Relaxed structures: BeSnSb2

The outermost plane of Sb on both faces of a (110) film of BeSnSb2 was replaced by P, As or Bi. The film has 20 atoms in its cell. They relaxed, at the in-plane lattice that an earlier step gave it.

A (110) film of BeSnSb2, about 11 Å thick (on the ordered crystal's own axes), relaxed in PBEsol:
20
Lattice="7.4111 0.0016 0 -2.5061 6.9745 0 0 0 21.9961" pbc="T T F"
Sb 0.086 2.803 6.397
Sb 2.168 5.977 6.59
Sn 7.095 0.147 7.207
Be 2.174 3.674 7.298
Sb 3.642 2.341 8.629
Be 1.382 6.888 8.767
Sn -1.159 3.407 8.864
Sb -0.967 6.229 9.096
Sb 2.666 6.232 10.741
Sn 2.548 3.421 10.998
Be -2.394 6.895 10.998
Sb -0.058 2.359 11.255
Sb -1.284 5.779 12.9
Sn 1.307 6.914 13.132
Be -1.109 3.345 13.229
Sb 3.934 2.757 13.367
Be 2.184 3.687 14.698
Sn 7.168 0.25 14.789
Sb 0.014 2.913 15.406
Sb 2.297 5.946 15.599

A (110) film of BeSnSb2, about 11 Å thick (on the ordered crystal's own axes), with P for the outermost Sb, relaxed in PBEsol:
20
Lattice="7.4111 0.0016 0 -2.5061 6.9745 0 0 0 22.1946" pbc="T T F"
P 0.124 2.713 6.949
P 2.295 5.933 7.035
Sn 6.984 0.202 7.504
Be 2.038 3.78 7.496
Sb 3.631 2.351 8.677
Be 1.442 6.862 8.761
Sn -1.178 3.412 8.988
Sb -0.912 6.218 9.187
Sb 2.651 6.236 10.818
Sn 2.567 3.408 11.097
Be -2.385 6.889 11.097
Sb -0.067 2.371 11.376
Sb -1.254 5.731 13.008
Sn 1.296 6.93 13.207
Be -1.064 3.297 13.434
Sb 3.921 2.764 13.518
Sn 7.078 0.336 14.69
Be 2.037 3.78 14.699
P 0.098 2.809 15.16
P 2.394 5.941 15.246

A (110) film of BeSnSb2, about 11 Å thick (on the ordered crystal's own axes), with As for the outermost Sb, relaxed in PBEsol:
20
Lattice="7.4111 0.0016 0 -2.5061 6.9745 0 0 0 22.1946" pbc="T T F"
As 0.103 2.749 6.793
As 2.245 5.947 6.903
Sn 7.016 0.183 7.429
Be 2.081 3.746 7.472
Sb 3.636 2.345 8.697
Be 1.426 6.867 8.796
Sn -1.172 3.41 8.989
Sb -0.93 6.22 9.184
Sb 2.664 6.232 10.823
Sn 2.561 3.411 11.097
Be -2.382 6.887 11.097
Sb -0.058 2.361 11.371
Sb -1.263 5.746 13.011
Sn 1.3 6.925 13.206
Be -1.074 3.311 13.399
Sb 3.928 2.761 13.498
Be 2.084 3.751 14.722
Sn 7.107 0.312 14.765
As 0.069 2.851 15.291
As 2.353 5.949 15.401

A (110) film of BeSnSb2, about 11 Å thick (on the ordered crystal's own axes), with Bi for the outermost Sb, relaxed in PBEsol:
20
Lattice="7.4111 0.0016 0 -2.5061 6.9745 0 0 0 22.1946" pbc="T T F"
Bi 0.099 2.833 6.355
Bi 2.106 6.009 6.606
Sn 7.128 0.127 7.247
Be 2.211 3.664 7.399
Sb 3.652 2.332 8.737
Sn -1.14 3.396 8.931
Be 1.358 6.886 8.918
Sb -0.991 6.222 9.195
Sb 2.669 6.228 10.862
Sn 2.551 3.419 11.097
Be -2.402 6.901 11.097
Sb -0.053 2.358 11.333
Sb -1.286 5.803 12.999
Be -1.115 3.368 13.277
Sn 1.324 6.9 13.263
Sb 3.946 2.751 13.458
Be 2.206 3.656 14.796
Sn 7.197 0.226 14.948
Bi -0.037 2.961 15.589
Bi 2.272 5.925 15.84
